Relaxed surfaces of Zr4N (Cmce)

Miller indices refer to the conventional cell with roughly a = 6.5 Å, b = 11.5 Å, c = 5.3 Å. A slab's termination, or an adsorbate's site, needn't be the most stable one. Unless it was free, the lattice is the bulk crystal's, which may come from another functional.

A (010) slab with CO added as an adsorbate (CN8OZr32), relaxed in RPBE with the first 20 atoms held:
42
Lattice="5.2918 6.5079 0 -5.2918 6.5079 0 0 0 24.6032" pbc="T T F"
Zr 1.429 3.254 6.341
Zr -4.075 6.508 6.341
Zr 1.217 6.508 6.341
Zr 1.429 9.762 6.341
Zr -1.323 1.627 7.35
Zr -1.323 4.881 7.35
Zr 3.969 4.881 7.35
Zr -1.323 8.135 7.35
N 2.633 3.254 8.155
N -5.279 6.508 8.155
N 0.013 6.508 8.155
N 2.633 9.762 8.155
Zr 1.323 1.627 9.026
Zr -3.969 4.881 9.026
Zr 1.323 4.881 9.026
Zr 1.323 8.135 9.026
Zr -1.425 3.254 10.085
Zr -1.221 6.508 10.085
Zr 4.071 6.508 10.085
Zr -1.425 9.762 10.085
Zr 1.232 3.254 12.007
Zr -3.869 6.507 12.008
Zr 1.423 6.508 12.008
Zr 1.245 9.762 12.045
Zr -1.329 4.882 13.067
Zr 3.971 4.89 13.103
Zr -1.321 8.125 13.103
Zr 3.962 8.134 13.067
N 0.01 3.254 13.926
N -2.672 6.484 13.946
N 2.619 6.531 13.946
N -0.017 9.762 13.939
Zr 1.29 1.6 14.728
Zr 1.29 4.908 14.728
Zr 1.323 8.158 14.826
Zr 1.323 11.365 14.826
Zr -1.336 3.254 15.745
Zr -1.441 6.523 15.75
Zr 3.851 6.493 15.75
Zr -1.28 9.762 15.788
C 1.982 9.762 16.466
O 0.654 9.762 16.67

A (010) slab with CO added as an adsorbate (CN8OZr32), relaxed in RPBE with the first 20 atoms held:
42
Lattice="5.2918 6.5079 0 -5.2918 6.5079 0 0 0 24.6032" pbc="T T F"
Zr 1.429 3.254 6.341
Zr -4.075 6.508 6.341
Zr 1.217 6.508 6.341
Zr 1.429 9.762 6.341
Zr -1.323 1.627 7.35
Zr -1.323 4.881 7.35
Zr 3.969 4.881 7.35
Zr -1.323 8.135 7.35
N 2.633 3.254 8.155
N -5.279 6.508 8.155
N 0.013 6.508 8.155
N 2.633 9.762 8.155
Zr 1.323 1.627 9.026
Zr -3.969 4.881 9.026
Zr 1.323 4.881 9.026
Zr 1.323 8.135 9.026
Zr -1.425 3.254 10.085
Zr -1.221 6.508 10.085
Zr 4.071 6.508 10.085
Zr -1.425 9.762 10.085
Zr 1.208 3.258 12.018
Zr -3.888 6.508 12.031
Zr 1.381 6.508 12.034
Zr 1.208 9.758 12.018
Zr -1.316 4.879 13.075
Zr 3.964 4.878 13.085
Zr -1.316 8.136 13.075
Zr 3.964 8.138 13.085
N -2.66 6.508 13.939
N 2.668 6.508 13.856
N -0.006 3.267 13.973
N -0.006 9.749 13.973
Zr -3.938 4.845 14.74
Zr -3.938 8.17 14.74
Zr 1.347 4.907 14.821
Zr 1.347 8.109 14.821
Zr -1.291 3.245 15.737
Zr -1.369 6.508 15.723
Zr -1.291 9.771 15.737
Zr 3.85 6.508 15.802
O 0.598 6.508 16.604
C 1.941 6.508 16.614

A (010) slab with Cl added as an adsorbate (ClN8Zr32), relaxed in RPBE with the first 20 atoms held:
41
Lattice="5.2918 6.5079 0 -5.2918 6.5079 0 0 0 24.6032" pbc="T T F"
Zr 1.429 3.254 6.341
Zr -4.075 6.508 6.341
Zr 1.217 6.508 6.341
Zr 1.429 9.762 6.341
Zr -1.323 1.627 7.35
Zr -1.323 4.881 7.35
Zr 3.969 4.881 7.35
Zr -1.323 8.135 7.35
N 2.633 3.254 8.155
N -5.279 6.508 8.155
N 0.013 6.508 8.155
N 2.633 9.762 8.155
Zr 1.323 1.627 9.026
Zr -3.969 4.881 9.026
Zr 1.323 4.881 9.026
Zr 1.323 8.135 9.026
Zr -1.425 3.254 10.085
Zr -1.221 6.508 10.085
Zr 4.071 6.508 10.085
Zr -1.425 9.762 10.085
Zr 1.218 3.254 12.018
Zr -3.865 6.509 12.012
Zr 1.428 6.508 12.018
Zr 1.219 9.761 12.012
Zr -1.323 1.627 13.098
Zr -1.319 4.876 13.088
Zr 3.964 4.886 13.088
Zr -1.323 8.135 13.066
N -2.626 6.502 13.937
N -0.02 9.768 13.937
N -0.019 3.26 13.975
N 2.665 6.502 13.975
Zr -3.969 4.881 14.729
Zr -3.96 8.13 14.712
Zr 1.314 8.14 14.712
Zr 1.323 4.881 14.753
Zr -1.208 3.23 15.828
Zr -1.438 6.523 15.758
Zr 3.854 6.532 15.828
Zr -1.208 9.747 15.758
Cl -1.323 1.627 17.899

A (010) slab with Cl added as an adsorbate (ClN8Zr32), relaxed in RPBE with the first 20 atoms held:
41
Lattice="5.2918 6.5079 0 -5.2918 6.5079 0 0 0 24.6032" pbc="T T F"
Zr 1.429 3.254 6.341
Zr -4.075 6.508 6.341
Zr 1.217 6.508 6.341
Zr 1.429 9.762 6.341
Zr -1.323 1.627 7.35
Zr -1.323 4.881 7.35
Zr 3.969 4.881 7.35
Zr -1.323 8.135 7.35
N 2.633 3.254 8.155
N -5.279 6.508 8.155
N 0.013 6.508 8.155
N 2.633 9.762 8.155
Zr 1.323 1.627 9.026
Zr -3.969 4.881 9.026
Zr 1.323 4.881 9.026
Zr 1.323 8.135 9.026
Zr -1.425 3.254 10.085
Zr -1.221 6.508 10.085
Zr 4.071 6.508 10.085
Zr -1.425 9.762 10.085
Zr 1.22 3.254 12.01
Zr -3.871 6.506 12.014
Zr 1.421 6.51 12.014
Zr 1.218 9.762 12.021
Zr -1.325 1.635 13.101
Zr -1.325 4.873 13.101
Zr 3.96 4.886 13.076
Zr -1.332 8.13 13.076
N -0.031 9.762 13.936
N -0.015 3.254 13.971
N -2.637 6.505 13.952
N 2.655 6.511 13.952
Zr 1.314 1.623 14.73
Zr 1.314 4.885 14.73
Zr 1.299 8.131 14.73
Zr 1.299 11.393 14.73
Zr -1.463 6.518 15.782
Zr 3.829 6.498 15.782
Zr -1.234 9.762 15.753
Zr -1.232 3.254 15.873
Cl -1.23 3.254 18.301

A (010) slab with N added as an adsorbate (N5Zr16), relaxed in RPBE with the first 12 atoms held:
21
Lattice="5.2918 0 0 0 6.5079 0 0 0 24.6032" pbc="T T F"
Zr 1.217 0 6.341
Zr 1.429 3.254 6.341
Zr 3.969 1.627 7.35
Zr 3.969 4.881 7.35
N 0.013 0 8.155
N 2.633 3.254 8.155
Zr 1.323 1.627 9.026
Zr 1.323 4.881 9.026
Zr 4.071 0 10.085
Zr 3.867 3.254 10.085
Zr 1.425 0 12.018
Zr 1.221 3.254 12.018
Zr 3.977 4.858 13.023
Zr 3.992 1.612 13.072
N 5.282 3.269 13.961
N 2.653 6.484 13.952
Zr 1.34 1.669 14.675
Zr 1.301 4.899 14.9
Zr 3.994 3.277 15.837
Zr 3.831 6.462 15.778
N 2.818 4.827 16.426
